Relaxed structures from a DFT study of the etch step (*Ge)2(*GeCl)SiCl + Cl(g) → (*Ge)2SiCl2 + *GeCl• (Cl• breaking the Si-Ge dimer bond, from the Si side; Ge in place of three of the site's Si neighbours) on Si(100)-(2×1), with one Cl on each dimer atom

They can include metastable forms and reference structures, such as a clean host or a free molecule. Learned potentials proposed many of the starting structures, and made any amorphous part.

A slab (Cl9Ge3H16Si53, net moment 1 μB), relaxed in r2SCAN+rVV10 with the first 32 atoms held:
81
Lattice="10.8715 0 0 0 10.8715 0 0 0 27.5" pbc="T T F"
H 0.805 0.805 6.004
H 6.24 0.804 6
H 1.913 1.913 6.004
H 7.35 1.914 6
H 3.523 3.523 6.004
H 8.958 3.522 6
H 4.63 4.63 6.004
H 10.068 4.632 6
H 0.804 6.24 6
H 6.241 6.241 6.004
H 1.914 7.35 6
H 7.348 7.348 6.004
H 3.522 8.958 6
H 8.959 8.959 6.004
H 4.632 10.068 6
H 10.066 10.066 6.004
Si 0 0 6.927
Si 5.436 0 6.927
Si 2.718 2.718 6.927
Si 8.154 2.718 6.927
Si 0 5.436 6.927
Si 5.436 5.436 6.927
Si 2.718 8.154 6.927
Si 8.154 8.154 6.927
Si 4.077 1.359 8.286
Si 9.513 1.359 8.286
Si 1.359 4.077 8.286
Si 6.795 4.077 8.286
Si 4.077 6.795 8.286
Si 9.513 6.795 8.286
Si 1.359 9.513 8.286
Si 6.795 9.513 8.286
Si 8.131 0.022 9.645
Si 5.458 2.695 9.644
Si 10.852 2.739 9.641
Si 8.174 5.415 9.642
Si 2.7 5.454 9.646
Si 0.02 8.134 9.64
Si 5.413 8.175 9.641
Si 2.738 10.852 9.643
Si 1.359 1.361 10.926
Si 4.081 4.071 10.93
Si 6.795 6.798 10.922
Si 9.512 9.514 10.923
Si 6.793 1.359 11.083
Si 9.513 4.076 11.071
Si 1.358 6.796 11.07
Si 4.077 9.514 11.073
Si 10.869 0.003 12.246
Si 5.452 5.424 12.243
Si 8.15 8.158 12.246
Si 2.728 2.705 12.25
Si 8.165 2.715 12.474
Si 10.856 5.453 12.459
Si 2.699 8.17 12.462
Si 5.436 10.862 12.479
Si 9.573 1.284 13.729
Si 3.99 1.386 13.727
Si 6.771 4.164 13.718
Si 9.45 6.871 13.719
Si 6.868 9.451 13.733
Si 1.286 9.58 13.725
Ge 1.398 4.01 13.765
Ge 4.15 6.756 13.758
Si 10.371 8.656 14.938
Si 8.661 10.365 14.947
Si 2.206 0.481 14.965
Si 0.478 2.171 14.98
Ge 4.959 3.203 14.957
Si 3.216 4.936 14.998
Si 7.681 5.944 14.955
Si 5.988 7.667 14.982
Cl 10.839 2.671 16.899
Cl 8.193 5.425 16.874
Cl 2.756 5.506 16.928
Cl 0.004 8.147 16.865
Cl 5.502 8.158 16.914
Cl 8.177 10.845 16.884
Cl 2.73 10.85 16.883
Cl 5.543 2.661 16.958
Cl 2.714 3.66 19.071

A slab (Cl9Ge3H16Si53), relaxed in r2SCAN+rVV10 with the first 32 atoms held:
81
Lattice="10.8715 0 0 0 10.8715 0 0 0 27.5" pbc="T T F"
H 0.805 0.805 6.004
H 6.24 0.804 6
H 1.913 1.913 6.004
H 7.35 1.914 6
H 3.523 3.523 6.004
H 8.958 3.522 6
H 4.63 4.63 6.004
H 10.068 4.632 6
H 0.804 6.24 6
H 6.241 6.241 6.004
H 1.914 7.35 6
H 7.348 7.348 6.004
H 3.522 8.958 6
H 8.959 8.959 6.004
H 4.632 10.068 6
H 10.066 10.066 6.004
Si 0 0 6.927
Si 5.436 0 6.927
Si 2.718 2.718 6.927
Si 8.154 2.718 6.927
Si 0 5.436 6.927
Si 5.436 5.436 6.927
Si 2.718 8.154 6.927
Si 8.154 8.154 6.927
Si 4.077 1.359 8.286
Si 9.513 1.359 8.286
Si 1.359 4.077 8.286
Si 6.795 4.077 8.286
Si 4.077 6.795 8.286
Si 9.513 6.795 8.286
Si 1.359 9.513 8.286
Si 6.795 9.513 8.286
Si 8.136 0.018 9.648
Si 5.465 2.689 9.636
Si 10.866 2.731 9.632
Si 8.163 5.423 9.632
Si 2.694 5.46 9.641
Si 0.012 8.141 9.644
Si 5.423 8.16 9.632
Si 2.73 10.862 9.632
Si 1.361 1.359 10.942
Si 4.083 4.07 10.906
Si 6.795 6.792 10.942
Si 9.521 4.083 11.028
Si 4.07 9.505 11.028
Si 9.51 9.515 10.95
Si 6.796 1.358 11.082
Si 1.353 6.801 11.068
Si 2.738 2.72 12.225
Si 5.434 5.415 12.225
Si 0.003 0.009 12.267
Si 8.145 8.151 12.267
Si 8.2 2.715 12.433
Si 10.832 5.459 12.428
Si 2.695 8.193 12.428
Si 5.439 10.826 12.433
Si 3.921 1.292 13.648
Si 6.862 4.233 13.648
Si 9.571 1.297 13.747
Ge 1.355 3.98 13.702
Ge 4.174 6.8 13.702
Si 9.455 6.867 13.74
Si 6.857 9.455 13.747
Si 1.287 9.57 13.74
Ge 5.459 2.695 14.766
Si 10.35 8.675 14.932
Si 8.66 10.366 14.932
Si 2.181 0.47 14.962
Si 0.488 2.166 14.973
Si 2.792 5.363 14.951
Si 7.683 5.973 14.962
Si 5.989 7.666 14.973
Cl 4.041 4.114 16.188
Cl 1.832 6.323 16.455
Cl 6.25 1.904 16.581
Cl 0.045 2.73 16.906
Cl 8.154 5.363 16.874
Cl 5.424 8.109 16.906
Cl 2.791 10.87 16.874
Cl 10.615 8.408 16.961
Cl 8.378 10.649 16.952

A slab (Cl9Ge3H16Si53), relaxed in r2SCAN+rVV10 with the first 32 atoms held:
81
Lattice="10.8715 0 0 0 10.8715 0 0 0 27.5" pbc="T T F"
H 0.805 0.805 6.004
H 6.24 0.804 6
H 1.913 1.913 6.004
H 7.35 1.914 6
H 3.523 3.523 6.004
H 8.958 3.522 6
H 4.63 4.63 6.004
H 10.068 4.632 6
H 0.804 6.24 6
H 6.241 6.241 6.004
H 1.914 7.35 6
H 7.348 7.348 6.004
H 3.522 8.958 6
H 8.959 8.959 6.004
H 4.632 10.068 6
H 10.066 10.066 6.004
Si 0 0 6.927
Si 5.436 0 6.927
Si 2.718 2.718 6.927
Si 8.154 2.718 6.927
Si 0 5.436 6.927
Si 5.436 5.436 6.927
Si 2.718 8.154 6.927
Si 8.154 8.154 6.927
Si 4.077 1.359 8.286
Si 9.513 1.359 8.286
Si 1.359 4.077 8.286
Si 6.795 4.077 8.286
Si 4.077 6.795 8.286
Si 9.513 6.795 8.286
Si 1.359 9.513 8.286
Si 6.795 9.513 8.286
Si 8.137 0.017 9.647
Si 5.465 2.689 9.636
Si 10.865 2.731 9.632
Si 8.163 5.423 9.633
Si 2.694 5.46 9.64
Si 0.013 8.141 9.644
Si 5.423 8.16 9.632
Si 2.731 10.862 9.633
Si 1.36 1.358 10.942
Si 4.083 4.071 10.906
Si 6.795 6.794 10.942
Si 9.52 4.083 11.028
Si 4.071 9.505 11.028
Si 9.51 9.515 10.951
Si 6.796 1.357 11.081
Si 1.354 6.8 11.068
Si 2.738 2.719 12.223
Si 5.435 5.416 12.223
Si 0.004 0.008 12.267
Si 8.145 8.151 12.267
Si 8.2 2.713 12.432
Si 10.833 5.458 12.427
Si 2.696 8.192 12.427
Si 5.441 10.825 12.432
Si 3.921 1.291 13.644
Si 6.862 4.232 13.645
Si 9.571 1.295 13.747
Ge 1.354 3.978 13.702
Ge 4.175 6.799 13.702
Si 9.456 6.866 13.738
Si 6.858 9.454 13.748
Si 1.287 9.569 13.739
Ge 5.45 2.702 14.763
Si 2.792 5.361 14.949
Si 10.351 8.673 14.93
Si 8.661 10.364 14.932
Si 2.182 0.469 14.961
Si 0.488 2.163 14.972
Si 7.684 5.971 14.961
Si 5.99 7.665 14.972
Cl 4.043 4.109 16.187
Cl 1.837 6.318 16.459
Cl 6.254 1.895 16.565
Cl 0.049 2.728 16.906
Cl 8.156 5.361 16.873
Cl 5.427 8.106 16.906
Cl 2.793 10.869 16.874
Cl 10.618 8.404 16.959
Cl 8.383 10.647 16.953

A slab (Cl9Ge3H16Si53, net moment 1 μB), relaxed in r2SCAN+rVV10 with the first 32 atoms held:
81
Lattice="10.8715 0 0 0 10.8715 0 0 0 27.5" pbc="T T F"
H 0.805 0.805 6.004
H 6.24 0.804 6
H 1.913 1.913 6.004
H 7.35 1.914 6
H 3.523 3.523 6.004
H 8.958 3.522 6
H 4.63 4.63 6.004
H 10.068 4.632 6
H 0.804 6.24 6
H 6.241 6.241 6.004
H 1.914 7.35 6
H 7.348 7.348 6.004
H 3.522 8.958 6
H 8.959 8.959 6.004
H 4.632 10.068 6
H 10.066 10.066 6.004
Si 0 0 6.927
Si 5.436 0 6.927
Si 2.718 2.718 6.927
Si 8.154 2.718 6.927
Si 0 5.436 6.927
Si 5.436 5.436 6.927
Si 2.718 8.154 6.927
Si 8.154 8.154 6.927
Si 4.077 1.359 8.286
Si 9.513 1.359 8.286
Si 1.359 4.077 8.286
Si 6.795 4.077 8.286
Si 4.077 6.795 8.286
Si 9.513 6.795 8.286
Si 1.359 9.513 8.286
Si 6.795 9.513 8.286
Si 8.135 0.019 9.647
Si 5.46 2.692 9.639
Si 10.858 2.742 9.638
Si 8.169 5.423 9.637
Si 0.019 8.133 9.649
Si 5.412 8.167 9.637
Si 2.73 10.856 9.637
Si 2.697 5.457 9.651
Si 1.358 1.363 10.932
Si 4.083 4.069 10.924
Si 6.79 6.795 10.93
Si 9.51 9.512 10.937
Si 6.794 1.359 11.079
Si 9.534 4.104 11.051
Si 1.356 6.796 11.088
Si 4.05 9.492 11.051
Si 2.742 2.707 12.249
Si 5.449 5.409 12.248
Si 0.001 0.005 12.26
Si 8.145 8.152 12.262
Si 8.194 2.739 12.428
Si 5.414 10.83 12.429
Si 10.855 5.463 12.489
Si 2.691 8.167 12.488
Si 3.975 1.33 13.684
Si 9.571 1.324 13.708
Si 6.825 4.177 13.684
Si 6.826 9.453 13.712
Ge 1.414 3.984 13.764
Ge 4.169 6.733 13.762
Si 9.452 6.9 13.771
Si 1.252 9.568 13.769
Ge 5.148 3.007 14.883
Si 8.569 10.453 14.893
Si 2.198 0.472 14.967
Si 0.479 2.168 14.99
Si 7.677 5.954 14.972
Si 5.981 7.671 14.992
Si 10.254 8.768 14.978
Si 2.795 5.353 15.138
Cl 1.462 6.702 15.939
Cl 8.114 0.036 16.838
Cl 5.888 2.274 16.765
Cl 10.868 2.685 16.92
Cl 3.53 4.602 16.915
Cl 8.162 5.406 16.894
Cl 5.455 8.148 16.921
Cl 2.748 10.857 16.887
Cl 10.397 8.617 17.039
